Relaxed structures: F-43m CuCl(110) on P63/mmc BN(0001)

4 cells of CuCl(110) on 15 of BN(0001), with [1-1-2] along [5-4-10]; the film is strained by +1.7% and −0.4% in the plane and −0.9% along its normal. The learned potential PET-MAD placed the film on the substrate, for up to three pairs of terminations. DFT then relaxed up to 6 Å on each side of the interface, with the rest of the substrate held and the rest of the film rigid, and the same atoms of each slab alone.

The interface (90 B, 48 Cl, 48 Cu and 90 N atoms), relaxed in r2SCAN+rVV10:
276
Lattice="-1.2511 6.5011 0 -12.5114 0 0 0 0 53.76" pbc="T T F"
N -11.244 0.723 6.527
N -8.742 0.723 6.527
N -6.239 0.723 6.527
N -3.737 0.723 6.527
N -1.235 0.723 6.527
B -12.495 1.445 6.528
B -9.992 1.445 6.528
B -7.49 1.445 6.528
B -4.988 1.445 6.528
B -2.486 1.445 6.528
N -12.495 2.89 6.527
N -9.993 2.89 6.527
N -7.49 2.89 6.527
N -4.988 2.89 6.527
N -2.486 2.89 6.527
B -11.244 3.612 6.528
B -8.741 3.612 6.528
B -6.239 3.612 6.528
B -3.737 3.612 6.528
B -1.234 3.612 6.528
N -11.244 5.057 6.527
N -8.742 5.057 6.527
N -6.239 5.057 6.527
N -3.737 5.057 6.527
N -1.235 5.057 6.527
B -12.495 5.779 6.528
B -9.992 5.779 6.528
B -7.49 5.779 6.528
B -4.988 5.779 6.528
B -2.486 5.779 6.528
B -11.27 0.713 9.851
B -8.768 0.713 9.851
B -6.265 0.713 9.851
B -3.763 0.713 9.851
B -1.261 0.713 9.851
N -12.521 1.436 9.851
N -10.019 1.436 9.851
N -7.517 1.436 9.851
N -5.014 1.436 9.851
N -2.512 1.436 9.851
B -12.521 2.88 9.851
B -10.019 2.88 9.851
B -7.516 2.88 9.851
B -5.014 2.88 9.851
B -2.512 2.88 9.851
N -11.27 3.603 9.851
N -8.768 3.603 9.851
N -6.266 3.603 9.851
N -3.763 3.603 9.851
N -1.261 3.603 9.851
B -11.27 5.047 9.851
B -8.768 5.047 9.851
B -6.265 5.047 9.851
B -3.763 5.047 9.851
B -1.261 5.047 9.851
N -12.521 5.77 9.851
N -10.019 5.77 9.851
N -7.517 5.77 9.851
N -5.014 5.77 9.851
N -2.512 5.77 9.851
N -11.26 0.722 13.219
N -8.758 0.722 13.219
N -6.256 0.722 13.219
N -3.753 0.722 13.219
N -1.251 0.722 13.219
B -12.511 1.445 13.219
B -10.009 1.445 13.219
B -7.507 1.445 13.219
B -5.005 1.445 13.219
B -2.502 1.445 13.219
N -12.511 2.889 13.219
N -10.009 2.889 13.219
N -7.507 2.889 13.219
N -5.005 2.889 13.219
N -2.502 2.889 13.219
B -11.26 3.612 13.219
B -8.758 3.612 13.219
B -6.256 3.612 13.219
B -3.753 3.612 13.219
B -1.251 3.612 13.219
N -11.26 5.056 13.219
N -8.758 5.056 13.219
N -6.256 5.056 13.219
N -3.753 5.056 13.219
N -1.251 5.056 13.219
B -12.511 5.779 13.219
B -10.009 5.779 13.219
B -7.507 5.779 13.219
B -5.005 5.779 13.219
B -2.502 5.779 13.219
B -11.26 0.722 16.455
B -8.758 0.722 16.455
B -6.256 0.722 16.455
B -3.753 0.722 16.455
B -1.251 0.722 16.455
N -12.511 1.445 16.455
N -10.009 1.445 16.455
N -7.507 1.445 16.455
N -5.005 1.445 16.455
N -2.502 1.445 16.455
B -12.511 2.889 16.455
B -10.009 2.889 16.455
B -7.507 2.889 16.455
B -5.005 2.889 16.455
B -2.502 2.889 16.455
N -11.26 3.612 16.455
N -8.758 3.612 16.455
N -6.256 3.612 16.455
N -3.753 3.612 16.455
N -1.251 3.612 16.455
B -11.26 5.056 16.455
B -8.758 5.056 16.455
B -6.256 5.056 16.455
B -3.753 5.056 16.455
B -1.251 5.056 16.455
N -12.511 5.779 16.455
N -10.009 5.779 16.455
N -7.507 5.779 16.455
N -5.005 5.779 16.455
N -2.502 5.779 16.455
N -11.276 0.711 19.793
N -8.773 0.711 19.794
N -6.271 0.711 19.794
N -3.769 0.711 19.793
N -1.266 0.712 19.792
B -12.527 1.434 19.792
B -10.024 1.434 19.793
B -7.522 1.434 19.793
B -5.02 1.434 19.793
B -2.518 1.434 19.792
N -12.527 2.878 19.793
N -10.024 2.878 19.794
N -7.522 2.878 19.795
N -5.02 2.878 19.793
N -2.518 2.878 19.792
B -11.275 3.601 19.792
B -8.773 3.601 19.794
B -6.271 3.601 19.793
B -3.769 3.601 19.793
B -1.266 3.601 19.792
N -11.275 5.046 19.793
N -8.773 5.045 19.793
N -6.271 5.045 19.794
N -3.769 5.046 19.793
N -1.266 5.045 19.793
B -12.527 5.768 19.792
B -10.024 5.768 19.793
B -7.522 5.768 19.794
B -5.02 5.768 19.793
B -2.518 5.768 19.792
B -11.309 0.697 23.094
B -8.807 0.697 23.106
B -6.304 0.698 23.11
B -3.803 0.698 23.117
B -1.301 0.698 23.11
N -12.56 1.42 23.099
N -10.058 1.42 23.093
N -7.556 1.42 23.125
N -5.054 1.42 23.12
N -2.552 1.42 23.108
B -12.561 2.864 23.108
B -10.058 2.865 23.108
B -7.556 2.865 23.114
B -5.053 2.865 23.108
B -2.552 2.864 23.101
N -11.309 3.587 23.123
N -8.807 3.587 23.109
N -6.305 3.587 23.11
N -3.802 3.587 23.095
N -1.3 3.587 23.11
B -11.31 5.032 23.111
B -8.807 5.032 23.099
B -6.306 5.032 23.104
B -3.802 5.031 23.113
B -1.3 5.032 23.11
N -12.561 5.754 23.1
N -10.058 5.754 23.109
N -7.556 5.755 23.087
N -5.054 5.754 23.125
N -2.551 5.754 23.123
Cl -10.293 0.345 26.261
Cl -1.223 1.982 26.26
Cl -4.667 3.595 26.267
Cl -8.107 5.219 26.267
Cu -8.248 0.221 27.296
Cu -11.688 1.846 27.29
Cu -2.621 3.47 27.299
Cu -6.061 5.092 27.3
Cu -1.609 1.239 28.294
Cu -5.06 2.862 28.304
Cu -8.502 4.497 28.306
Cu -11.933 6.121 28.301
Cl -4.009 0.446 28.361
Cl -7.452 2.072 28.365
Cl -10.893 3.696 28.364
Cl -1.821 5.323 28.363
Cu -7.985 0.453 29.849
Cu -11.431 2.078 29.846
Cu -2.357 3.71 29.852
Cu -5.793 5.335 29.852
Cl -10.284 0.142 30.422
Cl -1.215 1.767 30.419
Cl -4.653 3.393 30.423
Cl -8.091 5.018 30.425
Cu -1.825 0.292 32.081
Cl -7.552 1.557 32.08
Cu -5.266 1.917 32.081
Cl -10.992 3.182 32.08
Cu -8.706 3.542 32.081
Cl -1.922 4.808 32.08
Cu -12.147 5.168 32.081
Cl -5.362 6.433 32.08
Cu -8.081 0.292 33.949
Cl -1.296 1.557 33.949
Cu -11.521 1.917 33.949
Cl -4.737 3.182 33.949
Cu -2.45 3.542 33.949
Cl -8.177 4.808 33.949
Cu -5.891 5.168 33.949
Cl -11.618 6.433 33.949
Cu -1.825 0.292 35.817
Cl -7.552 1.557 35.817
Cu -5.266 1.917 35.817
Cl -10.992 3.182 35.817
Cu -8.706 3.542 35.817
Cl -1.922 4.808 35.817
Cu -12.147 5.168 35.817
Cl -5.362 6.433 35.817
Cu -8.081 0.292 37.685
Cl -1.296 1.557 37.685
Cu -11.521 1.917 37.685
Cl -4.737 3.182 37.685
Cu -2.45 3.542 37.685
Cl -8.177 4.808 37.685
Cu -5.891 5.168 37.685
Cl -11.618 6.433 37.685
Cu -1.825 0.292 39.553
Cl -7.552 1.557 39.553
Cu -5.266 1.917 39.553
Cl -10.992 3.182 39.553
Cu -8.706 3.542 39.553
Cl -1.922 4.808 39.553
Cu -12.147 5.168 39.553
Cl -5.362 6.433 39.553
Cu -8.081 0.292 41.421
Cl -1.296 1.557 41.421
Cu -11.521 1.917 41.421
Cl -4.737 3.182 41.421
Cu -2.45 3.542 41.421
Cl -8.177 4.808 41.421
Cu -5.891 5.168 41.421
Cl -11.618 6.433 41.421
Cl -4.033 0.12 43.1
Cl -7.473 1.745 43.1
Cl -10.914 3.371 43.1
Cl -1.843 4.996 43.1
Cu -1.774 0.407 43.65
Cu -5.214 2.032 43.65
Cu -8.655 3.657 43.65
Cu -12.096 5.282 43.65
Cl -10.216 0.368 45.119
Cl -1.145 1.993 45.119
Cl -4.586 3.618 45.119
Cl -8.027 5.244 45.119
Cu -7.796 1.08 45.22
Cu -11.237 2.705 45.22
Cu -2.166 4.33 45.22
Cu -5.606 5.956 45.22
Cu -1.937 0.109 46.186
Cu -5.377 1.734 46.186
Cu -8.818 3.359 46.186
Cu -12.259 4.984 46.186
Cl -3.974 0.266 47.244
Cl -7.415 1.891 47.244
Cl -10.855 3.517 47.244
Cl -1.784 5.142 47.244

The strained slab of F-43m CuCl(110) alone (48 Cl and 48 Cu atoms), relaxed in r2SCAN+rVV10:
96
Lattice="-1.2511 6.5011 0 -12.5114 0 0 0 0 34.56" pbc="T T F"
Cl -10.287 0.351 6.791
Cl -1.208 2.003 6.79
Cl -4.661 3.613 6.787
Cl -8.111 5.215 6.79
Cu -8.241 0.209 7.847
Cu -11.682 1.834 7.849
Cu -2.623 3.471 7.846
Cu -6.075 5.09 7.844
Cu -1.62 1.228 8.815
Cu -5.046 2.86 8.819
Cu -8.512 4.463 8.825
Cu -11.937 6.098 8.824
Cl -4.006 0.449 8.909
Cl -7.45 2.08 8.908
Cl -10.886 3.7 8.923
Cl -1.816 5.332 8.917
Cu -7.987 0.47 10.384
Cu -11.435 2.084 10.387
Cu -2.362 3.717 10.383
Cu -5.806 5.338 10.378
Cl -10.275 0.169 10.94
Cl -1.208 1.793 10.934
Cl -4.649 3.419 10.937
Cl -8.086 5.045 10.937
Cu -1.812 0.332 12.61
Cl -7.539 1.597 12.61
Cu -5.253 1.957 12.61
Cl -10.98 3.222 12.61
Cu -8.694 3.582 12.61
Cl -1.909 4.847 12.61
Cu -12.134 5.207 12.61
Cl -5.35 6.473 12.61
Cu -8.068 0.332 14.478
Cl -1.284 1.597 14.478
Cu -11.509 1.957 14.478
Cl -4.724 3.222 14.478
Cu -2.438 3.582 14.478
Cl -8.165 4.847 14.478
Cu -5.879 5.207 14.478
Cl -11.605 6.473 14.478
Cu -1.812 0.332 16.346
Cl -7.539 1.597 16.346
Cu -5.253 1.957 16.346
Cl -10.98 3.222 16.346
Cu -8.694 3.582 16.346
Cl -1.909 4.847 16.346
Cu -12.134 5.207 16.346
Cl -5.35 6.473 16.346
Cu -8.068 0.332 18.214
Cl -1.284 1.597 18.214
Cu -11.509 1.957 18.214
Cl -4.724 3.222 18.214
Cu -2.438 3.582 18.214
Cl -8.165 4.847 18.214
Cu -5.879 5.207 18.214
Cl -11.605 6.473 18.214
Cu -1.812 0.332 20.082
Cl -7.539 1.597 20.082
Cu -5.253 1.957 20.082
Cl -10.98 3.222 20.082
Cu -8.694 3.582 20.082
Cl -1.909 4.847 20.082
Cu -12.134 5.207 20.082
Cl -5.35 6.473 20.082
Cu -8.068 0.332 21.95
Cl -1.284 1.597 21.95
Cu -11.509 1.957 21.95
Cl -4.724 3.222 21.95
Cu -2.438 3.582 21.95
Cl -8.165 4.847 21.95
Cu -5.879 5.207 21.95
Cl -11.605 6.473 21.95
Cl -4.02 0.16 23.629
Cl -7.461 1.785 23.629
Cl -10.901 3.41 23.629
Cl -1.831 5.036 23.629
Cu -1.761 0.446 24.179
Cu -5.202 2.072 24.179
Cu -8.643 3.697 24.179
Cu -12.083 5.322 24.179
Cl -10.204 0.407 25.649
Cl -1.133 2.033 25.649
Cl -4.574 3.658 25.649
Cl -8.014 5.283 25.649
Cu -7.784 1.119 25.75
Cu -11.224 2.745 25.75
Cu -2.153 4.37 25.75
Cu -5.594 5.995 25.75
Cu -1.924 0.148 26.715
Cu -5.365 1.774 26.715
Cu -8.806 3.399 26.715
Cu -12.246 5.024 26.715
Cl -3.961 0.306 27.773
Cl -7.402 1.931 27.773
Cl -10.843 3.557 27.773
Cl -1.772 5.182 27.773
